Relaxed point defects in Hf3O3N2 (Cmcm)

Each is one defect in a periodic cell, named by the atoms that it adds and removes. Nearby atoms may have rearranged, and its site needn't be the most stable one. Unless it was free, the lattice is the bulk crystal's, which may come from another functional.

Pb in place of one N atom (Hf30N19O30Pb, charge -1), loosely relaxed in r2SCAN:
80
Lattice="0 -10.5097 0 0 0 10.5352 -10.0787 -5.2548 0" pbc="T T T"
Hf -8.002 -12.058 0.648
Hf -4.015 -12.062 0.596
Hf -6.061 -6.806 0.595
Hf -2.072 -6.8 0.646
Hf 0 -1.556 0.581
N -6.038 -12.637 0.815
N -8.065 -7.399 0.808
N -4.038 -7.383 0.813
N -2.011 -2.147 0.806
O -10.071 -15.36 1.15
O -7.725 -10.032 1.11
O -2.372 -4.776 1.108
O -4.068 -10.097 1.178
O -6.003 -4.84 1.178
O -8.029 -13.42 2.515
Hf -0.003 -8.563 2.516
O -2.045 -8.169 2.507
Pb -10.07 -10.905 2.56
Hf -8.084 -8.555 2.634
Hf -4.052 -8.578 2.602
O -6.055 -7.847 2.608
O -10.077 -7.674 2.614
Hf -6.03 -3.322 2.603
Hf -1.99 -3.314 2.632
O -4.015 -2.595 2.605
O -10.075 -15.292 4.015
O -4.04 -10.095 4.032
O -6.027 -4.838 4.034
O -2.492 -4.751 4.149
O -7.565 -9.997 4.152
N -6.049 -12.653 4.38
N -8.057 -7.369 4.425
N -4.026 -7.402 4.381
N -0.005 -7.296 4.407
N -2.016 -2.119 4.425
Hf -4.036 -12.056 4.624
Hf -8.013 -11.973 4.624
Hf -6.035 -6.798 4.628
Hf -2.063 -6.728 4.638
Hf 0.001 -1.523 4.641
Hf -10.075 -14.248 5.798
Hf -4.009 -9.012 5.836
Hf -6.068 -3.753 5.836
Hf -8 -8.986 5.875
Hf -2.073 -3.732 5.875
N -8.068 -13.66 6.065
N -10.076 -8.439 6.064
N -6 -8.395 6.111
N -2.011 -8.407 6.071
N -4.073 -3.143 6.108
O -8.121 -10.975 6.473
O -4.046 -10.971 6.458
O -6.033 -5.714 6.461
O -1.965 -5.721 6.48
O -0.002 -0.457 6.464
O -10.077 -13.211 7.879
O -6.081 -13.146 7.894
Hf -8.087 -12.533 7.892
Hf -4.057 -12.512 7.882
O -8.041 -7.888 7.874
O -3.996 -7.893 7.901
Hf -10.076 -7.312 7.867
Hf -6.014 -7.258 7.885
Hf -1.987 -7.281 7.896
O -2.035 -2.635 7.873
O -8.123 -11.008 9.316
O -4.014 -10.976 9.295
O -1.954 -5.753 9.318
O -6.069 -5.721 9.297
O -0.01 -0.52 9.273
N -8.091 -13.682 9.71
N -10.077 -8.479 9.669
N -6.018 -8.419 9.657
N -1.984 -8.424 9.715
N -4.06 -3.163 9.653
Hf -10.075 -14.329 9.846
Hf -8.024 -9.021 9.891
Hf -4.017 -9.014 9.906
Hf -6.059 -3.76 9.906
Hf -2.056 -3.765 9.893

Pb in place of one N atom (Hf30N19O30Pb, charge +1), loosely relaxed in r2SCAN:
80
Lattice="0 -10.5097 0 0 0 10.5352 -10.0787 -5.2548 0" pbc="T T T"
Hf -7.983 -12.107 0.57
Hf -4.016 -12.062 0.581
Hf -6.058 -6.804 0.568
Hf -2.103 -6.846 0.556
Hf -0.001 -1.495 0.575
N -6.034 -12.646 0.799
N -8.069 -7.378 0.789
N -4.044 -7.393 0.795
N -2.004 -2.133 0.789
O -7.979 -10.08 1.197
O -4.035 -10.091 1.185
O -0.005 -10.036 1.163
O -6.024 -4.838 1.185
O -2.089 -4.837 1.192
Pb -10.062 -10.669 2.395
O -8.062 -13.205 2.543
Hf -10.075 -13.761 2.567
Hf -4.047 -8.55 2.61
Hf -8.102 -8.407 2.626
O -6.051 -7.881 2.61
O -2.005 -7.909 2.551
O -10.075 -7.47 2.627
Hf -6.029 -3.299 2.609
Hf -1.963 -3.171 2.627
O -4.018 -2.621 2.603
O -10.075 -15.252 4.029
O -7.985 -10.079 4.034
O -4.034 -10.091 4.023
O -6.029 -4.838 4.027
O -2.115 -4.823 4.04
N -6.045 -12.663 4.402
N -8.059 -7.357 4.44
N -4.031 -7.409 4.404
N -2.016 -2.107 4.438
N -10.077 -12.568 4.462
Hf -4.038 -12.057 4.643
Hf -6.034 -6.804 4.646
Hf -8.019 -12.06 4.709
Hf -2.057 -6.804 4.7
Hf -0.001 -1.475 4.652
Hf -10.076 -14.254 5.861
Hf -8.056 -9.016 5.852
Hf -4.038 -9.046 5.85
Hf -6.037 -3.792 5.85
Hf -2.024 -3.762 5.853
N -8.051 -13.696 6.095
N -10.078 -8.433 6.064
N -6.04 -8.447 6.081
N -2.023 -8.442 6.09
N -4.039 -3.19 6.082
O -8.034 -10.993 6.485
O -4.047 -11.007 6.463
O -6.031 -5.753 6.466
O -2.04 -5.739 6.484
O -0.001 -0.457 6.484
O -6.05 -13.194 7.896
Hf -8.052 -12.553 7.897
Hf -4.033 -12.56 7.878
O -8.059 -7.94 7.876
O -4.026 -7.945 7.889
O 0 -7.928 7.886
Hf -10.077 -7.312 7.869
Hf -6.04 -7.308 7.874
Hf -2.021 -7.298 7.889
O -2.017 -2.685 7.881
O -8.071 -11.013 9.316
O -4.023 -11.011 9.289
O -6.057 -5.754 9.287
O -2.03 -5.756 9.306
O -0.007 -0.499 9.268
N -8.077 -13.708 9.697
N -10.076 -8.461 9.677
N -6.044 -8.454 9.674
N -2.002 -8.45 9.694
N -4.032 -3.197 9.677
Hf 0 -9.064 9.83
Hf -4.046 -9.055 9.892
Hf -8.058 -9.029 9.895
Hf -6.031 -3.795 9.894
Hf -2.018 -3.773 9.894

Pb in place of one N atom (Hf30N19O30Pb, charge +3), loosely relaxed in r2SCAN:
80
Lattice="0 -10.5097 0 0 0 10.5352 -10.0787 -5.2548 0" pbc="T T T"
Hf -7.86 -12.061 0.554
Hf -3.993 -12.031 0.571
Hf -10.077 -6.779 0.592
Hf -6.082 -6.776 0.568
Hf -2.217 -6.803 0.551
N -5.99 -12.627 0.799
N -8.069 -7.373 0.806
N -4.085 -7.375 0.798
N -2.004 -2.119 0.807
O -10.078 -15.213 1.1
O -8.016 -10.072 1.209
O -4.049 -10.068 1.177
O -6.021 -4.814 1.179
O -2.064 -4.818 1.206
Pb -0.001 -5.508 2.354
O -8.087 -13.199 2.493
O -1.988 -7.931 2.503
Hf -4.041 -8.554 2.62
Hf -8.029 -8.422 2.644
O -6.036 -7.863 2.619
O -10.075 -7.643 2.622
Hf -6.038 -3.299 2.62
Hf -2.048 -3.173 2.644
O -4.036 -2.607 2.612
Hf -10.077 -13.888 2.673
O -10.073 -15.313 4.048
O -7.989 -10.075 4.027
O -4.029 -10.084 4.027
O -6.038 -4.828 4.028
O -2.097 -4.822 4.029
N -6.061 -12.656 4.401
N -10.074 -12.571 4.361
N -8.047 -7.363 4.443
N -4.016 -7.403 4.404
N -2.029 -2.11 4.442
Hf -8.012 -12.05 4.714
Hf -4.054 -12.048 4.653
Hf -6.021 -6.793 4.653
Hf -2.064 -6.799 4.708
Hf 0.001 -1.547 4.664
Hf -10.076 -14.288 5.89
Hf -8.036 -9.014 5.859
Hf -4.029 -9.047 5.856
Hf -6.045 -3.794 5.856
Hf -2.042 -3.762 5.859
N -8.071 -13.686 6.092
N -6.024 -8.442 6.085
N -2.002 -8.433 6.09
N -4.052 -3.187 6.085
N 0.001 -3.196 6.06
O -8.047 -10.992 6.483
O -4.054 -11.003 6.468
O -6.027 -5.748 6.469
O -2.028 -5.74 6.482
O -0.001 -0.474 6.484
O -10.077 -13.203 7.876
O -6.071 -13.205 7.912
Hf -4.039 -12.554 7.874
Hf -8.049 -12.529 7.89
O -8.055 -7.952 7.88
O -4.004 -7.953 7.911
Hf -10.076 -7.339 7.855
Hf -6.035 -7.3 7.873
Hf -2.022 -7.275 7.887
O -2.022 -2.698 7.88
O -0.001 -0.514 9.241
O -7.983 -10.986 9.303
O -3.988 -10.993 9.281
O -6.09 -5.739 9.281
O -2.104 -5.73 9.3
Hf -10.077 -14.394 9.741
N -6.04 -8.441 9.681
N -4.036 -3.184 9.682
N 0.001 -3.176 9.701
N -8.121 -13.652 9.757
N -1.952 -8.397 9.758
Hf -8.05 -9.007 9.889
Hf -4.059 -9.049 9.882
Hf -6.015 -3.794 9.885
Hf -2.026 -3.752 9.887

Pb in place of one N atom (Hf30N19O30Pb, atomic moments summing to 0.7 μB), loosely relaxed in r2SCAN:
80
Lattice="0 -10.5097 0 0 0 10.5352 -10.0787 -5.2548 0" pbc="T T T"
Hf -7.988 -12.081 0.609
Hf -4.016 -12.061 0.585
Hf -6.059 -6.804 0.58
Hf -2.09 -6.823 0.603
Hf 0 -1.522 0.573
N -6.033 -12.642 0.808
N -8.068 -7.382 0.794
N -4.044 -7.389 0.805
N -2.008 -2.132 0.795
O -4.057 -10.095 1.181
O 0 -10.07 1.155
O -7.86 -10.048 1.153
O -6.009 -4.84 1.181
O -2.227 -4.796 1.151
Hf -10.078 -13.784 2.533
O -8.035 -13.338 2.54
Pb -10.066 -10.819 2.461
O -2.038 -8.066 2.539
Hf -4.052 -8.568 2.605
Hf -8.097 -8.465 2.626
O -6.058 -7.857 2.609
O -10.075 -7.562 2.62
Hf -6.027 -3.314 2.607
Hf -1.974 -3.228 2.626
O -4.011 -2.603 2.606
O -10.075 -15.263 4.024
O -4.05 -10.094 4.03
O -6.015 -4.839 4.033
O -7.786 -10.034 4.09
O -2.288 -4.788 4.091
N -6.044 -12.659 4.394
N -8.059 -7.356 4.434
N -4.032 -7.408 4.396
N -0.003 -7.287 4.431
N -2.014 -2.108 4.434
Hf -4.035 -12.057 4.634
Hf -6.036 -6.799 4.639
Hf 0 -1.492 4.647
Hf -8.012 -12.026 4.668
Hf -2.065 -6.776 4.675
Hf -10.076 -14.251 5.831
Hf -4.028 -9.032 5.846
Hf -6.048 -3.774 5.846
Hf -8.031 -9.003 5.862
Hf -2.045 -3.75 5.862
N -8.06 -13.678 6.077
N -10.076 -8.436 6.062
N -6.023 -8.425 6.096
N -2.017 -8.426 6.081
N -4.052 -3.17 6.094
O -8.07 -10.988 6.482
O -4.045 -10.991 6.462
O -6.034 -5.735 6.465
O -2.011 -5.734 6.486
O -0.002 -0.453 6.474
O -10.077 -13.194 7.885
O -6.064 -13.176 7.892
Hf -8.067 -12.544 7.895
Hf -4.041 -12.538 7.879
O -8.052 -7.91 7.875
O -4.013 -7.923 7.895
Hf -10.077 -7.311 7.866
Hf -6.031 -7.285 7.88
Hf -2.005 -7.291 7.896
O -2.026 -2.656 7.874
O -8.09 -11.012 9.316
O -4.019 -10.994 9.291
O -1.994 -5.756 9.313
O -6.062 -5.738 9.291
O -0.007 -0.508 9.268
N -8.084 -13.695 9.705
N -10.078 -8.468 9.671
N -6.033 -8.438 9.666
N -1.992 -8.436 9.708
N -4.045 -3.182 9.665
Hf -10.076 -14.324 9.838
Hf -8.044 -9.024 9.894
Hf -4.033 -9.034 9.898
Hf -6.043 -3.778 9.9
Hf -2.035 -3.768 9.895

Pb in place of one N atom (Hf30N19O30Pb, charge +2, atomic moments summing to 0.6 μB), loosely relaxed in r2SCAN:
80
Lattice="0 -10.5097 0 0 0 10.5352 -10.0787 -5.2548 0" pbc="T T T"
Hf -7.923 -12.089 0.564
Hf -4.003 -12.051 0.576
Hf -10.077 -6.767 0.586
Hf -6.069 -6.793 0.569
Hf -2.157 -6.835 0.559
N -6.015 -12.638 0.799
N -8.067 -7.38 0.796
N -4.061 -7.386 0.797
N -2.003 -2.129 0.799
O -10.076 -15.26 1.136
O -7.986 -10.079 1.201
O -4.044 -10.084 1.18
O -6.023 -4.828 1.181
O -2.09 -4.832 1.198
Pb -10.073 -10.705 2.364
O -8.073 -13.199 2.525
O -1.996 -7.932 2.524
Hf -10.076 -13.825 2.629
Hf -4.048 -8.558 2.614
Hf -8.072 -8.418 2.635
O -6.046 -7.879 2.612
O -10.072 -7.534 2.626
Hf -6.027 -3.302 2.616
Hf -1.998 -3.175 2.636
O -4.021 -2.62 2.607
O -10.072 -15.279 4.037
O -7.987 -10.08 4.031
O -4.032 -10.092 4.025
O -6.03 -4.836 4.027
O -2.103 -4.826 4.037
N -6.05 -12.663 4.401
N -10.076 -12.573 4.418
N -8.051 -7.362 4.441
N -4.022 -7.41 4.401
N -2.019 -2.111 4.441
Hf -4.043 -12.057 4.648
Hf -6.027 -6.802 4.649
Hf -8.012 -12.057 4.709
Hf -10.076 -6.764 4.66
Hf -2.062 -6.802 4.709
Hf -10.075 -14.269 5.879
Hf -4.033 -9.051 5.852
Hf -8.046 -9.018 5.856
Hf -6.038 -3.796 5.853
Hf -2.03 -3.764 5.857
N -8.058 -13.693 6.092
N -10.076 -8.441 6.063
N -6.03 -8.448 6.083
N -2.013 -8.44 6.091
N -4.043 -3.192 6.084
O -8.038 -10.994 6.484
O -4.048 -11.009 6.465
O -6.028 -5.754 6.466
O -2.036 -5.741 6.485
O 0.001 -0.464 6.484
O -10.075 -13.196 7.883
O -6.058 -13.202 7.901
Hf -4.033 -12.561 7.876
Hf -8.047 -12.543 7.891
O -4.016 -7.951 7.9
O -8.056 -7.949 7.879
Hf -10.075 -7.326 7.864
Hf -6.037 -7.307 7.873
Hf -2.021 -7.291 7.89
O -2.018 -2.693 7.881
O -8.029 -11.004 9.311
O -4.007 -11.006 9.285
O -6.07 -5.75 9.284
O -2.052 -5.749 9.306
O -0.001 -0.504 9.257
N -8.09 -13.686 9.723
N -10.076 -8.447 9.69
N -6.042 -8.45 9.678
N -1.982 -8.431 9.722
N -4.032 -3.195 9.679
Hf -10.075 -14.357 9.791
Hf -4.052 -9.056 9.885
Hf -8.054 -9.021 9.891
Hf -6.021 -3.799 9.888
Hf -2.02 -3.767 9.893
